Relaxed structures from a DFT study of Ag on Mg's site in MgO (Fm-3m)

They can include metastable forms and reference structures, such as a clean host or a free molecule. Learned potentials proposed many of the starting structures, and made any amorphous part.

A periodic cell (AgMg79O80, charge +1, net moment 2 μB), relaxed in DD-r2SCAN (33.3% exact exchange):
160
Lattice="4.1658 8.3316 -8.3316 8.3316 8.3316 4.1658 8.3316 -8.3316 4.1658" pbc="T T T"
O 6.24 6.256 -6.256
Mg 4.165 6.219 -6.219
Mg 6.277 8.332 -6.219
O 8.328 2.081 -4.166
Mg 10.385 2.113 -4.166
O 2.082 4.166 -4.165
Mg 4.164 4.161 -4.159
O 6.245 4.168 -4.167
Mg 8.325 4.171 -4.166
O 10.416 4.169 -4.166
Mg 6.249 6.246 -4.16
O 8.328 6.25 -4.169
O 4.164 6.25 -4.163
Mg 10.411 6.255 -4.166
O 6.244 8.332 -4.164
Mg 8.336 8.332 -4.162
O 10.413 8.332 -4.167
O 8.328 10.414 -4.169
Mg 10.411 10.409 -4.166
O 10.416 12.494 -4.166
Mg 6.248 0 -2.082
O 8.33 0 -2.086
Mg 10.385 0 -2.054
O 2.074 2.076 -2.074
Mg 4.17 2.085 -2.083
O 6.248 2.083 -2.082
Mg 8.326 2.085 -2.082
O 10.422 2.076 -2.091
Mg 12.496 2.113 -2.053
O 14.571 2.076 -2.09
O 4.164 4.164 -2.08
Mg 6.248 4.166 -2.082
O 8.332 4.164 -2.085
Mg 10.412 4.172 -2.081
O 12.496 4.169 -2.084
Mg 14.581 4.172 -2.08
O 6.248 6.249 -2.082
Mg 8.331 6.245 -2.088
O 10.413 6.25 -2.084
O 14.578 6.25 -2.081
Mg 16.657 6.247 -2.084
Mg 12.496 6.255 -2.08
Mg 6.248 8.332 -2.082
O 8.331 8.332 -2.089
Mg 10.418 8.332 -2.088
O 12.496 8.332 -2.082
Mg 14.574 8.332 -2.086
O 16.661 8.332 -2.08
Mg 8.331 10.418 -2.088
O 10.413 10.414 -2.084
Mg 12.496 10.409 -2.08
O 14.578 10.414 -2.081
Mg 16.657 10.416 -2.084
Mg 10.412 12.491 -2.081
O 12.496 12.494 -2.084
Mg 14.581 12.491 -2.08
O 12.497 0 -2.044
Mg 6.254 -2.086 0
O 8.334 -2.082 -0.002
Mg 10.412 -2.085 0.006
Ag -0.001 0 0
O 2.121 0 0.001
Mg 4.209 0 0.002
O 6.255 0 0
Mg 8.328 0 0.005
O 10.417 0 0.002
Mg 12.495 0 0.045
Mg 2.111 2.113 0.001
O 4.168 2.081 0.001
Mg 6.254 2.086 0
O 8.334 2.082 -0.002
Mg 10.412 2.085 0.006
O 12.496 2.081 0.003
Mg 14.58 2.085 0.006
Mg 4.171 4.171 0.001
O 6.251 4.168 0.002
Mg 8.332 4.161 -0.006
O 10.414 4.166 0
Mg 12.496 4.171 0.006
O 14.577 4.164 -0.001
Mg 16.657 4.161 0
Mg 6.247 6.246 -0.005
Mg 10.416 6.247 -0.005
O 12.493 6.25 0.003
Mg 14.574 6.245 0
Mg 18.716 6.219 0
O 8.332 6.25 -0.002
O 16.66 6.25 0
Mg 8.332 8.332 -0.044
O 10.411 8.332 -0.002
Mg 12.5 8.332 -0.004
O 14.573 8.332 0.001
Mg 16.619 8.332 -0.001
O 18.707 8.332 0
Mg 10.416 10.416 -0.005
O 12.493 10.414 0.003
Mg 14.574 10.418 0
O 8.331 8.332 2.045
O 4.165 -4.166 2.083
Mg 6.247 -4.16 2.081
O 8.332 -4.163 2.085
Mg 10.416 -4.16 2.082
Mg 4.171 -2.085 2.085
O 6.25 -2.082 2.082
Mg 8.332 -2.077 2.081
O 10.415 -2.082 2.085
Mg 12.497 -2.086 2.089
O 4.167 0 2.081
Mg 6.254 0 2.087
O 8.332 0 2.083
Mg 10.41 0 2.089
O 12.497 0 2.09
Mg 4.171 2.085 2.085
O 6.25 2.082 2.082
Mg 8.332 2.077 2.081
O 10.415 2.082 2.085
Mg 12.497 2.086 2.089
O 14.58 2.083 2.083
O 4.165 4.166 2.083
Mg 6.247 4.16 2.081
O 8.332 4.163 2.085
Mg 10.416 4.16 2.082
O 12.495 4.168 2.086
Mg 14.58 4.166 2.083
O 16.664 4.168 2.081
Mg 8.331 6.219 2.054
Mg 12.502 6.246 2.083
O 14.58 6.249 2.083
Mg 16.657 6.246 2.084
O 6.256 6.256 2.091
O 10.406 6.256 2.092
O 18.753 6.256 2.075
Mg 10.443 8.332 2.055
O 12.498 8.332 2.087
O 8.331 -6.21 4.166
O 10.412 -4.163 4.167
Mg 8.331 -4.12 4.166
O 8.331 -2.076 4.166
Mg 10.417 -2.077 4.167
O 12.5 -2.082 4.17
Mg 8.331 0 4.166
O 10.415 0 4.167
Mg 12.492 0 4.163
O 14.583 0 4.165
O 8.331 2.076 4.166
Mg 10.417 2.077 4.167
O 12.5 2.082 4.17
Mg 14.579 2.085 4.161
O 16.663 2.081 4.163
Mg 8.331 4.12 4.166
O 10.412 4.163 4.167
Mg 12.503 4.161 4.167
O 14.582 4.164 4.168
Mg 16.663 4.171 4.16
O 8.331 6.21 4.166
Mg 10.443 6.219 4.167
O 12.5 6.25 4.167
Mg 14.551 0 6.22
Mg 16.663 2.113 6.22
O 14.588 2.076 6.257

A periodic cell (AgMg79O80, net moment 1 μB), relaxed in DD-r2SCAN (33.3% exact exchange):
160
Lattice="4.1658 8.3316 -8.3316 8.3316 8.3316 4.1658 8.3316 -8.3316 4.1658" pbc="T T T"
Mg 4.165 6.211 -6.257
O 6.241 6.247 -6.254
Mg 6.258 8.332 -6.237
O 8.331 8.332 -6.247
O 8.33 2.089 -4.165
Mg 10.423 2.121 -4.165
O 2.082 4.166 -4.165
Mg 4.164 4.159 -4.161
O 6.248 4.165 -4.165
Mg 8.327 4.173 -4.166
O 10.396 4.199 -4.165
O 4.165 6.243 -4.165
Mg 6.243 6.247 -4.166
O 8.322 6.255 -4.167
Mg 10.404 6.261 -4.166
O 6.247 8.332 -4.162
Mg 8.327 8.332 -4.164
O 10.41 8.332 -4.165
O 8.322 10.408 -4.167
Mg 10.404 10.403 -4.166
O 10.396 12.464 -4.165
Mg 6.248 0 -2.082
O 8.328 0 -2.083
Mg 10.402 0 -2.073
O 2.076 2.085 -2.076
Mg 4.164 2.085 -2.077
O 6.248 2.083 -2.082
Mg 8.332 2.085 -2.087
O 10.42 2.085 -2.089
Mg 12.497 2.121 -2.092
O 14.573 2.085 -2.089
O 4.166 4.167 -2.082
Mg 6.248 4.166 -2.082
O 8.33 4.167 -2.082
Mg 10.414 4.179 -2.083
O 12.497 4.199 -2.064
Mg 14.579 4.179 -2.083
O 6.248 6.249 -2.082
Mg 8.328 6.247 -2.083
Mg 16.665 6.248 -2.078
O 10.41 6.257 -2.08
Mg 12.496 6.261 -2.072
O 14.582 6.257 -2.078
Mg 6.248 8.332 -2.082
O 8.329 8.332 -2.084
Mg 10.414 8.332 -2.081
O 12.497 8.332 -2.078
Mg 14.581 8.332 -2.082
Mg 8.328 10.416 -2.083
O 10.41 10.406 -2.08
Mg 12.496 10.403 -2.072
O 14.582 10.406 -2.078
Mg 16.665 10.415 -2.078
Mg 10.414 12.484 -2.083
O 12.497 12.464 -2.064
Mg 14.579 12.484 -2.083
O 12.497 0 -2.015
Mg 6.249 -2.085 -0.002
O 8.333 -2.077 -0.009
Mg 10.418 -2.083 -0.002
Ag -0.001 0 0.001
O 2.151 0 0.001
Mg 4.188 0 0.001
O 6.249 0 -0.002
Mg 8.33 0 -0.004
O 10.413 0 0.001
Mg 12.496 0 0.023
Mg 2.073 2.121 0.001
O 4.166 2.089 0
Mg 6.249 2.085 -0.002
O 8.333 2.077 -0.009
Mg 10.418 2.084 -0.002
O 12.497 2.089 0.001
Mg 14.575 2.085 0
Mg 4.169 4.173 0.001
O 6.248 4.165 0
Mg 8.332 4.159 -0.003
O 10.414 4.166 0.001
Mg 12.496 4.173 0.004
O 14.579 4.166 0.001
Mg 16.659 4.159 0
Mg 6.253 6.247 0.002
O 8.331 6.243 0
Mg 10.41 6.248 0.003
Mg 14.579 6.247 0.003
O 16.662 6.243 0.001
Mg 18.755 6.211 0
O 12.495 6.255 0.01
Mg 8.331 8.332 -0.022
O 10.415 8.332 0
Mg 12.498 8.332 0.005
O 14.578 8.332 0.003
Mg 16.64 8.332 0
O 18.677 8.332 0
Mg 10.41 10.415 0.003
O 12.495 10.408 0.01
Mg 14.579 10.416 0.003
O 8.331 8.332 2.016
O 4.165 -4.166 2.083
Mg 6.249 -4.153 2.084
Mg 10.414 -4.153 2.084
O 8.331 -4.132 2.065
Mg 4.162 -2.084 2.079
O 6.246 -2.074 2.079
Mg 8.332 -2.071 2.073
O 10.418 -2.074 2.081
Mg 12.499 -2.085 2.084
Mg 6.247 0 2.083
O 8.33 0 2.079
Mg 10.414 0 2.082
O 12.499 0 2.085
Mg 4.162 2.084 2.079
O 6.245 2.075 2.079
Mg 8.332 2.071 2.073
O 10.418 2.075 2.081
Mg 12.499 2.085 2.084
O 14.58 2.083 2.083
O 8.331 4.132 2.065
O 4.165 4.166 2.083
Mg 6.249 4.153 2.084
Mg 10.414 4.153 2.084
O 12.497 4.165 2.084
Mg 14.58 4.166 2.083
O 16.662 4.165 2.083
O 6.255 6.247 2.09
Mg 8.331 6.211 2.093
O 10.408 6.247 2.09
Mg 12.496 6.247 2.088
O 14.58 6.248 2.083
Mg 16.663 6.247 2.078
O 18.752 6.247 2.077
Mg 10.425 8.332 2.074
O 12.5 8.332 2.084
O 8.331 -6.044 4.166
Mg 8.331 -4.095 4.166
O 10.432 -4.132 4.166
O 8.331 -2.062 4.166
Mg 10.424 -2.071 4.167
O 12.506 -2.077 4.168
Mg 8.331 0 4.166
O 10.418 0 4.166
Mg 12.501 0 4.165
O 14.581 0 4.163
O 8.331 2.062 4.166
Mg 10.424 2.071 4.167
O 12.506 2.077 4.168
Mg 14.585 2.085 4.167
O 16.662 2.089 4.166
Mg 8.331 4.095 4.166
O 10.432 4.132 4.166
Mg 12.501 4.159 4.167
O 14.58 4.166 4.166
Mg 16.663 4.173 4.162
O 8.331 6.044 4.166
Mg 10.405 6.211 4.166
O 12.498 6.243 4.166
O 12.496 0 6.248
Mg 14.569 0 6.238
O 14.586 2.085 6.255
Mg 16.663 2.121 6.259

A periodic cell (AgMg79O80, charge -1), relaxed in DD-r2SCAN (33.3% exact exchange):
160
Lattice="4.1658 8.3316 -8.3316 8.3316 8.3316 4.1658 8.3316 -8.3316 4.1658" pbc="T T T"
O 6.271 6.23 -6.245
Mg 4.156 6.257 -6.247
Mg 6.299 8.332 -6.244
O 8.34 8.332 -6.243
Mg 12.487 0 -4.154
O 8.332 2.083 -4.164
Mg 10.414 2.075 -4.156
O 12.496 2.083 -4.163
Mg 4.16 4.166 -4.169
O 6.247 4.166 -4.165
Mg 8.335 4.166 -4.161
O 10.414 4.19 -4.184
Mg 12.492 4.166 -4.16
O 4.163 6.249 -4.165
Mg 6.247 6.252 -4.169
O 8.334 6.252 -4.164
Mg 10.414 6.253 -4.173
O 12.496 6.252 -4.161
Mg 8.333 8.332 -4.158
O 10.409 8.332 -4.162
Mg 12.49 8.332 -4.162
O 8.334 10.411 -4.164
Mg 10.414 10.411 -4.173
O 12.496 10.412 -4.161
O 10.414 12.474 -4.183
Mg 12.492 12.497 -4.16
O 12.496 14.58 -4.163
O 2.081 4.142 -4.146
O 6.269 8.332 -4.144
O 8.132 0 -2.083
Ag 10.413 0 -2.082
O 12.695 0 -2.08
O 2.081 2.082 -2.077
Mg 4.159 2.092 -2.082
O 6.224 2.102 -2.084
Mg 8.339 2.075 -2.083
Mg 12.487 2.075 -2.081
O 14.602 2.102 -2.08
O 10.413 2.283 -2.082
O 4.162 4.17 -2.082
Mg 6.244 4.167 -2.085
O 8.312 4.19 -2.083
Mg 10.413 4.219 -2.082
O 12.515 4.19 -2.081
Mg 14.582 4.167 -2.079
O 6.243 6.25 -2.082
O 14.584 6.25 -2.081
Mg 8.322 6.253 -2.083
O 10.413 6.263 -2.082
Mg 12.504 6.253 -2.081
O 8.333 8.332 -2.078
Mg 10.413 8.332 -2.082
O 12.493 8.332 -2.086
Mg 14.583 8.332 -2.082
Mg 8.322 10.411 -2.083
O 10.413 10.401 -2.082
Mg 12.504 10.411 -2.081
O 14.584 10.414 -2.081
Mg 10.413 12.444 -2.082
O 12.515 12.474 -2.081
Mg 14.582 12.496 -2.079
O 18.746 8.332 -0.198
Mg 6.248 -2.079 -0.007
O 8.331 -2.083 0
Mg 10.412 -2.075 -0.008
O 2.104 0 -0.014
Mg 4.165 0 0.001
O 6.225 0 0.016
Mg 8.339 0 -0.01
Mg 12.486 0 -0.008
Mg 2.081 2.079 0.009
O 4.165 2.086 0.001
Mg 6.248 2.079 -0.007
O 8.331 2.083 0
Mg 10.412 2.075 -0.008
O 12.495 2.083 0.001
Mg 14.578 2.08 -0.003
Mg 4.165 4.166 0.001
O 6.247 4.162 -0.002
Mg 8.335 4.166 -0.004
O 10.412 4.19 0.02
Mg 12.491 4.166 -0.003
O 14.579 4.166 0.001
Mg 16.667 4.166 0.005
Mg 6.247 6.24 -0.005
O 16.663 6.249 0.001
O 8.331 6.252 -0.002
Mg 10.412 6.253 0.009
O 12.493 6.252 0.001
Mg 14.58 6.252 0.005
Mg 18.746 6.257 0.01
Mg 8.337 8.332 -0.002
O 10.418 8.332 -0.002
Mg 12.493 8.332 -0.005
O 14.557 8.332 -0.02
Mg 16.672 8.332 0.01
Mg 10.412 10.411 0.009
O 12.493 10.412 0.001
Mg 14.58 10.411 0.005
O 10.412 0 0.2
Mg 6.251 -4.165 2.081
O 8.33 -4.166 2.084
Mg 10.41 -4.167 2.087
Mg 4.17 -2.091 2.084
O 6.248 -2.082 2.079
Mg 8.335 -2.08 2.083
O 10.411 -2.101 2.107
Mg 12.489 -2.079 2.083
Mg 6.248 0 2.08
O 8.309 0 2.106
Mg 10.41 0 2.135
O 12.511 0 2.106
Mg 14.575 0 2.084
Mg 4.17 2.092 2.084
O 6.248 2.082 2.079
Mg 8.335 2.08 2.083
O 10.411 2.102 2.107
Mg 12.489 2.079 2.083
O 14.574 2.082 2.083
O 16.643 4.142 2.083
Mg 6.251 4.165 2.081
O 8.33 4.166 2.084
Mg 10.41 4.167 2.087
O 12.493 4.162 2.084
Mg 14.576 4.165 2.081
O 18.745 6.049 2.084
O 6.25 6.23 2.061
O 10.413 6.25 2.089
Mg 12.49 6.24 2.084
O 14.556 6.23 2.082
Mg 8.326 6.252 2.085
Mg 16.671 6.257 2.083
O 8.351 8.332 2.062
Mg 10.413 8.332 2.088
O 12.487 8.332 2.079
Mg 14.528 8.332 2.081
O 10.413 -4.17 4.17
Mg 10.413 -2.091 4.173
O 12.496 -2.086 4.167
O 10.408 0 4.176
Mg 12.496 0 4.167
O 14.584 0 4.158
Mg 10.413 2.092 4.173
O 12.496 2.086 4.167
Mg 14.579 2.092 4.161
O 16.662 2.08 4.164
O 10.413 4.17 4.17
Mg 12.496 4.166 4.167
O 14.579 4.17 4.164
Mg 16.666 4.166 4.162
O 12.496 6.246 4.167
Mg 10.413 6.253 4.174
O 12.499 -4.162 6.25
O 12.481 0 6.227
Mg 14.582 0 6.198
O 14.581 2.102 6.226
O 12.499 4.162 6.25
Mg 12.504 -2.079 6.25
Mg 12.504 2.079 6.25
Mg 16.658 2.08 6.25

A periodic cell (AgMg79O80, charge +1, net moment 2 μB), relaxed in r2SCAN:
160
Lattice="4.2038 8.4076 -8.4076 8.4076 8.4076 4.2038 8.4076 -8.4076 4.2038" pbc="T T T"
O 8.406 4.204 -6.305
Mg 4.202 6.277 -6.276
O 6.296 6.313 -6.313
Mg 6.332 8.408 -6.277
Ag 12.61 0 -4.203
O 8.402 2.101 -4.204
Mg 10.48 2.131 -4.203
O 12.61 2.159 -4.203
Mg 4.201 4.198 -4.197
O 6.302 4.206 -4.204
Mg 8.4 4.209 -4.204
O 10.51 4.208 -4.204
Mg 12.61 4.255 -4.203
O 4.202 6.307 -4.199
Mg 6.305 6.303 -4.198
O 8.403 6.307 -4.206
Mg 10.505 6.312 -4.204
O 12.61 6.314 -4.203
O 6.301 8.408 -4.2
Mg 8.411 8.408 -4.2
O 10.507 8.408 -4.204
Mg 12.61 8.408 -4.203
O 8.403 10.509 -4.206
Mg 10.505 10.503 -4.204
O 12.61 10.501 -4.203
O 10.509 12.607 -4.204
Mg 12.61 12.561 -4.203
O 12.61 14.656 -4.203
Mg 6.304 0 -2.101
O 8.404 0 -2.104
Mg 10.48 0 -2.073
O 2.093 2.095 -2.093
Mg 4.208 2.104 -2.101
O 6.304 2.102 -2.101
Mg 8.401 2.104 -2.1
O 10.516 2.095 -2.109
Mg 12.61 2.131 -2.073
O 14.704 2.095 -2.109
O 4.201 4.202 -2.098
Mg 6.304 4.204 -2.101
O 8.408 4.202 -2.104
Mg 10.506 4.21 -2.1
O 12.609 4.208 -2.102
Mg 14.713 4.21 -2.099
O 16.814 4.204 -2.101
O 6.304 6.306 -2.101
Mg 8.406 6.302 -2.107
O 10.507 6.307 -2.103
Mg 12.609 6.312 -2.098
O 14.71 6.307 -2.1
Mg 16.808 6.304 -2.103
O 8.406 8.408 -2.109
Mg 10.512 8.408 -2.107
O 12.609 8.408 -2.1
Mg 14.706 8.408 -2.105
O 16.811 8.408 -2.099
Mg 8.406 10.514 -2.107
O 10.507 10.509 -2.103
Mg 12.609 10.503 -2.098
O 14.71 10.509 -2.1
Mg 16.808 10.512 -2.103
Mg 10.506 12.605 -2.1
O 12.609 12.607 -2.102
Mg 14.713 12.605 -2.099
O 12.61 0 -2.045
O 10.508 -4.204 0.001
Mg 6.311 -2.106 0.001
O 8.41 -2.101 -0.002
Mg 10.507 -2.104 0.007
O 2.157 0 0.001
Mg 4.252 0 0.002
O 6.312 0 0.001
Mg 8.403 0 0.005
O 10.511 0 0.004
Mg 2.129 2.131 0.001
O 4.207 2.101 0.002
Mg 6.311 2.106 0.001
O 8.41 2.101 -0.002
Mg 10.507 2.104 0.007
O 12.609 2.101 0.005
Mg 14.713 2.104 0.006
Mg 4.209 4.209 0.002
O 6.307 4.206 0.002
Mg 8.407 4.198 -0.005
O 10.508 4.204 0.001
Mg 12.609 4.209 0.007
O 14.709 4.202 0
Mg 16.808 4.199 0
Mg 6.304 6.303 -0.004
O 8.407 6.307 -0.003
Mg 10.51 6.304 -0.005
O 12.607 6.307 0.004
Mg 14.706 6.302 0.001
O 16.81 6.307 0
Mg 18.887 6.277 0.001
Mg 8.408 8.408 -0.048
O 10.506 8.408 -0.002
Mg 12.613 8.408 -0.003
O 14.704 8.408 0.001
Mg 16.765 8.408 0
O 18.86 8.408 0.001
Mg 10.51 10.512 -0.005
O 12.607 10.509 0.004
Mg 14.706 10.514 0.001
Mg 12.609 0 0.05
O 8.407 8.408 2.046
Mg 6.303 -4.198 2.101
O 8.407 -4.199 2.104
Mg 10.51 -4.198 2.102
Mg 4.208 -2.104 2.105
O 6.306 -2.101 2.102
Mg 8.407 -2.095 2.1
O 10.509 -2.101 2.105
Mg 12.61 -2.106 2.109
O 4.206 0 2.101
Mg 6.311 0 2.107
O 8.408 0 2.102
Mg 10.504 0 2.109
O 12.61 0 2.111
Mg 14.712 0 2.103
Mg 4.208 2.104 2.105
O 6.306 2.101 2.102
Mg 8.407 2.096 2.1
O 10.509 2.101 2.105
Mg 12.61 2.106 2.109
O 14.712 2.102 2.103
Mg 6.303 4.198 2.101
O 8.407 4.2 2.104
Mg 10.51 4.198 2.102
O 12.609 4.206 2.106
Mg 14.712 4.204 2.103
O 16.815 4.206 2.1
O 6.313 6.313 2.111
Mg 8.407 6.277 2.075
O 10.5 6.313 2.111
Mg 12.615 6.303 2.102
O 14.712 6.306 2.103
Mg 16.809 6.303 2.103
O 18.924 6.313 2.095
Mg 10.536 8.408 2.075
O 12.612 8.408 2.106
O 10.507 -4.199 4.206
Mg 10.512 -2.095 4.206
O 12.613 -2.101 4.208
O 10.509 0 4.206
Mg 12.606 0 4.202
O 14.716 0 4.202
Mg 10.512 2.096 4.206
O 12.613 2.101 4.208
Mg 14.712 2.104 4.2
O 16.815 2.101 4.201
O 10.507 4.2 4.206
Mg 12.616 4.199 4.206
O 14.715 4.202 4.206
Mg 16.815 4.209 4.199
Mg 10.537 6.277 4.205
O 12.614 6.307 4.206
Mg 14.684 0 6.279
O 14.72 2.095 6.315
Mg 16.814 2.131 6.278

A periodic cell (AgMg79O80, net moment 1 μB), relaxed in r2SCAN:
160
Lattice="4.2038 8.4076 -8.4076 8.4076 8.4076 4.2038 8.4076 -8.4076 4.2038" pbc="T T T"
O 8.406 4.204 -6.305
Mg 4.203 6.27 -6.316
O 6.298 6.304 -6.311
Mg 6.314 8.408 -6.295
O 8.408 8.408 -6.303
Ag 12.61 0 -4.203
O 8.404 2.108 -4.203
Mg 10.519 2.138 -4.203
O 12.61 2.311 -4.203
Mg 4.201 4.197 -4.199
O 6.304 4.204 -4.202
Mg 8.403 4.211 -4.204
O 10.49 4.237 -4.203
Mg 12.61 4.276 -4.203
O 4.203 6.3 -4.201
Mg 6.299 6.304 -4.204
O 8.397 6.312 -4.205
Mg 10.498 6.317 -4.204
O 12.61 6.327 -4.203
O 6.303 8.408 -4.199
Mg 8.402 8.408 -4.202
O 10.504 8.408 -4.202
Mg 12.61 8.408 -4.203
O 8.397 10.503 -4.205
Mg 10.498 10.498 -4.204
O 12.61 10.488 -4.203
Mg 12.61 12.539 -4.203
O 10.49 12.578 -4.203
O 12.61 14.505 -4.203
Mg 6.304 0 -2.101
O 8.402 0 -2.102
Mg 10.497 0 -2.092
O 2.094 2.104 -2.094
Mg 4.201 2.104 -2.096
O 6.304 2.102 -2.101
Mg 8.407 2.104 -2.106
O 10.515 2.104 -2.108
Mg 12.61 2.138 -2.113
O 14.705 2.103 -2.107
O 4.203 4.204 -2.101
Mg 6.304 4.204 -2.101
O 8.406 4.204 -2.101
Mg 10.509 4.217 -2.102
O 12.61 4.237 -2.082
Mg 14.711 4.216 -2.102
O 16.814 4.204 -2.101
O 6.304 6.306 -2.101
Mg 8.404 6.303 -2.103
O 10.504 6.314 -2.099
Mg 12.609 6.317 -2.091
O 14.714 6.314 -2.097
Mg 16.817 6.305 -2.096
O 8.404 8.408 -2.103
Mg 10.508 8.408 -2.1
O 12.61 8.408 -2.097
Mg 14.712 8.408 -2.101
Mg 8.404 10.512 -2.103
O 10.504 10.501 -2.098
Mg 12.609 10.498 -2.091
O 14.714 10.501 -2.097
Mg 16.817 10.51 -2.097
Mg 10.509 12.599 -2.102
O 12.61 12.578 -2.082
Mg 14.711 12.599 -2.102
O 12.61 0 -2.02
O 10.508 -4.204 0.001
Mg 6.306 -2.105 -0.002
O 8.409 -2.096 -0.008
Mg 10.513 -2.102 -0.002
O 2.186 0 0.001
Mg 4.233 0 0.002
O 6.307 0 -0.001
Mg 8.406 0 -0.003
O 10.507 0 0.002
Mg 12.61 0 0.03
Mg 2.09 2.138 0.001
O 4.205 2.108 0.001
Mg 6.306 2.105 -0.002
O 8.409 2.096 -0.008
Mg 10.513 2.103 -0.002
O 12.61 2.108 0.002
Mg 14.707 2.104 0
Mg 4.206 4.211 0.002
O 6.305 4.204 0.001
Mg 8.407 4.197 -0.003
O 10.508 4.204 0.001
Mg 12.609 4.211 0.005
O 14.712 4.204 0.001
Mg 16.81 4.197 0
Mg 6.31 6.304 0.003
O 8.406 6.3 0
Mg 10.504 6.305 0.004
O 12.608 6.312 0.01
Mg 14.71 6.303 0.004
O 16.812 6.3 0.001
Mg 18.927 6.27 0.001
Mg 8.407 8.408 -0.028
O 10.509 8.408 0
Mg 12.611 8.408 0.006
O 14.709 8.408 0.003
Mg 16.784 8.408 0.001
O 18.831 8.408 0.001
Mg 10.504 10.51 0.004
O 12.608 10.504 0.01
Mg 14.71 10.512 0.004
O 8.407 8.408 2.022
Mg 6.305 -4.191 2.104
O 8.407 -4.17 2.084
Mg 10.508 -4.191 2.104
Mg 4.2 -2.102 2.099
O 6.302 -2.093 2.099
Mg 8.407 -2.09 2.093
O 10.512 -2.093 2.101
Mg 12.613 -2.104 2.105
Mg 6.304 0 2.103
O 8.406 0 2.099
Mg 10.508 0 2.103
O 12.612 0 2.106
Mg 14.712 0 2.103
Mg 4.2 2.103 2.099
O 6.302 2.094 2.099
Mg 8.407 2.091 2.093
O 10.512 2.094 2.101
Mg 12.613 2.105 2.105
O 14.712 2.102 2.103
Mg 6.305 4.191 2.104
O 8.407 4.171 2.084
Mg 10.508 4.191 2.104
O 12.611 4.203 2.103
Mg 14.712 4.204 2.103
O 16.813 4.203 2.103
O 6.311 6.304 2.11
Mg 8.406 6.27 2.115
O 10.502 6.304 2.11
Mg 12.609 6.304 2.108
O 14.712 6.305 2.103
Mg 16.815 6.304 2.098
O 18.922 6.304 2.096
Mg 10.519 8.408 2.095
O 12.614 8.408 2.104
O 10.527 -4.17 4.205
Mg 10.518 -2.09 4.206
O 12.62 -2.096 4.207
O 10.512 0 4.204
Mg 12.615 0 4.204
O 14.713 0 4.202
Mg 10.518 2.091 4.206
O 12.62 2.096 4.207
Mg 14.717 2.104 4.206
O 16.814 2.108 4.203
O 10.527 4.171 4.205
Mg 12.614 4.197 4.206
O 14.712 4.204 4.204
Mg 16.815 4.211 4.201
Mg 10.497 6.27 4.205
O 12.612 6.3 4.205
O 12.609 0 6.305
Mg 14.702 0 6.297
O 14.719 2.104 6.313
Mg 16.814 2.138 6.319
